Relaxed surfaces of BiHgTi2W2Nb2 (Cmcm)

Miller indices refer to the conventional cell with roughly a = 4.6 Å, b = 29.6 Å, c = 4.6 Å. A slab's termination, or an adsorbate's site, needn't be the most stable one. Unless it was free, the lattice is the bulk crystal's, which may come from another functional.

A (010) slab (2 Bi, 2 Hg, 4 Nb, 4 Ti and 4 W atoms), relaxed in r2SCAN:
16
Lattice="4.6121 0 0 0 4.6167 0 0 0 26.4015" pbc="T T F"
Bi 3.459 0 7.316
Hg 1.153 2.308 7.606
Ti 1.153 0 9.312
Ti 3.459 2.308 9.315
W 3.459 0 10.745
W 1.153 2.308 10.772
Nb 1.153 0 12.325
Nb 3.459 2.308 12.325
Nb 3.459 0 14.077
Nb 1.153 2.308 14.076
W 3.459 2.308 15.63
W 1.153 0 15.656
Ti 3.459 0 17.09
Ti 1.153 2.308 17.087
Hg 3.459 2.308 18.795
Bi 1.153 0 19.085

A (010) slab with H added as an adsorbate (4 Bi, 1 H, 4 Hg, 8 Nb, 8 Ti and 8 W atoms), relaxed in r2SCAN with the first 16 atoms held:
33
Lattice="4.6121 4.6167 0 -4.6121 4.6167 0 0 0 26.4015" pbc="T T F"
Bi -1.153 4.617 6.066
Bi 3.459 4.617 6.066
Hg 1.153 2.308 6.356
Hg 1.153 6.925 6.356
Ti -1.153 2.308 8.065
Ti -3.459 4.617 8.062
Ti 1.153 4.617 8.062
Ti -1.153 6.925 8.065
W 1.153 2.308 9.522
W -1.153 4.617 9.495
W 3.459 4.617 9.495
W 1.153 6.925 9.522
Nb -1.153 2.308 11.075
Nb -3.459 4.617 11.075
Nb 1.153 4.617 11.075
Nb -1.153 6.925 11.075
Nb 1.153 2.308 12.827
Nb -1.153 4.617 12.827
Nb 3.459 4.617 12.827
Nb 1.153 6.925 12.827
W -1.153 2.309 14.374
W -3.459 4.617 14.402
W 1.153 4.617 14.401
W -1.153 6.925 14.407
Ti 1.19 2.309 15.843
Ti 3.46 4.58 15.845
Ti -1.153 4.655 15.845
Ti 1.117 6.926 15.843
Hg -1.152 2.309 17.503
Bi -3.459 4.618 17.693
Bi 1.155 4.617 17.693
Hg -1.153 6.926 17.859
H -1.15 6.922 19.548

A (010) slab with H added as an adsorbate (4 Bi, 1 H, 4 Hg, 8 Nb, 8 Ti and 8 W atoms), relaxed in r2SCAN with the first 16 atoms held:
33
Lattice="4.6121 4.6167 0 -4.6121 4.6167 0 0 0 26.4015" pbc="T T F"
Bi -1.153 4.617 6.066
Bi 3.459 4.617 6.066
Hg 1.153 2.308 6.356
Hg 1.153 6.925 6.356
Ti -1.153 2.308 8.065
Ti -3.459 4.617 8.062
Ti 1.153 4.617 8.062
Ti -1.153 6.925 8.065
W 1.153 2.308 9.522
W -1.153 4.617 9.495
W 3.459 4.617 9.495
W 1.153 6.925 9.522
Nb -1.153 2.308 11.075
Nb -3.459 4.617 11.075
Nb 1.153 4.617 11.075
Nb -1.153 6.925 11.075
Nb 1.144 2.308 12.847
Nb -1.157 4.615 12.828
Nb 3.455 4.618 12.828
Nb 1.16 6.925 12.803
W -1.16 2.308 14.381
W -3.468 4.621 14.406
W 1.144 4.612 14.406
W -1.178 6.925 14.373
Ti 3.439 4.576 15.836
Ti -1.173 4.657 15.836
Ti 1.1 6.925 15.782
Ti 1.118 2.308 15.938
Hg -1.354 2.308 17.435
Hg -1.125 6.925 17.585
H 0.489 2.308 17.762
Bi -3.381 4.52 17.909
Bi 1.231 4.714 17.909
